Relaxed structures from a DFT study of B2 adsorbed on Ir(111)

They can include metastable forms and reference structures, such as a clean host or a free molecule. Learned potentials proposed many of the starting structures, and made any amorphous part.

A slab (B2Ir96), relaxed in rev-vdW-DF2 with the first 64 atoms held:
98
Lattice="10.9144 0 0 -5.4572 9.4522 0 0 0 25" pbc="T T F"
Ir 1.364 0.788 6
Ir 4.093 0.788 6
Ir 6.822 0.788 6
Ir 9.55 0.788 6
Ir 0 3.151 6
Ir 2.729 3.151 6
Ir 5.457 3.151 6
Ir 8.186 3.151 6
Ir -1.364 5.514 6
Ir 1.364 5.514 6
Ir 4.093 5.514 6
Ir 6.822 5.514 6
Ir -2.729 7.877 6
Ir 0 7.877 6
Ir 2.729 7.877 6
Ir 5.457 7.877 6
Ir 0 0 8.228
Ir 2.729 0 8.228
Ir 5.457 0 8.228
Ir 8.186 0 8.228
Ir -1.364 2.363 8.228
Ir 1.364 2.363 8.228
Ir 4.093 2.363 8.228
Ir 6.822 2.363 8.228
Ir -2.729 4.726 8.228
Ir 0 4.726 8.228
Ir 2.729 4.726 8.228
Ir 5.457 4.726 8.228
Ir -4.093 7.089 8.228
Ir -1.364 7.089 8.228
Ir 1.364 7.089 8.228
Ir 4.093 7.089 8.228
Ir 0 1.575 10.456
Ir 2.729 1.575 10.456
Ir 5.457 1.575 10.456
Ir 8.186 1.575 10.456
Ir -1.364 3.938 10.456
Ir 1.364 3.938 10.456
Ir 4.093 3.938 10.456
Ir 6.822 3.938 10.456
Ir -2.729 6.301 10.456
Ir 0 6.301 10.456
Ir 2.729 6.301 10.456
Ir 5.457 6.301 10.456
Ir -4.093 8.665 10.456
Ir -1.364 8.665 10.456
Ir 1.364 8.665 10.456
Ir 4.093 8.665 10.456
Ir 1.364 0.788 12.684
Ir 4.093 0.788 12.684
Ir 6.822 0.788 12.684
Ir 9.55 0.788 12.684
Ir 0 3.151 12.684
Ir 2.729 3.151 12.684
Ir 5.457 3.151 12.684
Ir 8.186 3.151 12.684
Ir -1.364 5.514 12.684
Ir 1.364 5.514 12.684
Ir 4.093 5.514 12.684
Ir 6.822 5.514 12.684
Ir -2.729 7.877 12.684
Ir 0 7.877 12.684
Ir 2.729 7.877 12.684
Ir 5.457 7.877 12.684
Ir 1.361 2.364 14.898
Ir 4.09 2.36 14.898
Ir 6.826 2.355 14.896
Ir 9.55 2.36 14.902
Ir -2.72 4.727 14.891
Ir 0.017 4.738 14.912
Ir 2.73 4.732 14.901
Ir 5.459 4.725 14.898
Ir -4.091 7.088 14.904
Ir -1.347 7.09 14.904
Ir 1.369 7.09 14.886
Ir 4.09 7.096 14.914
Ir -5.455 9.448 14.883
Ir -2.727 9.445 14.9
Ir 0.004 9.446 14.899
Ir 2.734 9.433 14.917
Ir -0.004 1.556 17.074
Ir 2.726 1.565 17.077
Ir 5.455 1.584 17.079
Ir 8.195 1.614 17.085
Ir -1.351 3.93 17.083
Ir 1.377 3.894 17.076
Ir 4.109 3.909 17.082
Ir 6.838 3.931 17.077
Ir -2.715 6.292 17.083
Ir 5.515 6.27 17.087
Ir -4.101 8.66 17.077
Ir -1.391 8.679 17.072
Ir 2.817 6.199 17.167
Ir -0.053 6.262 17.183
Ir 4.136 8.668 17.212
Ir 1.318 8.758 17.177
B 1.342 7.038 18.418
B 2.78 7.908 18.476
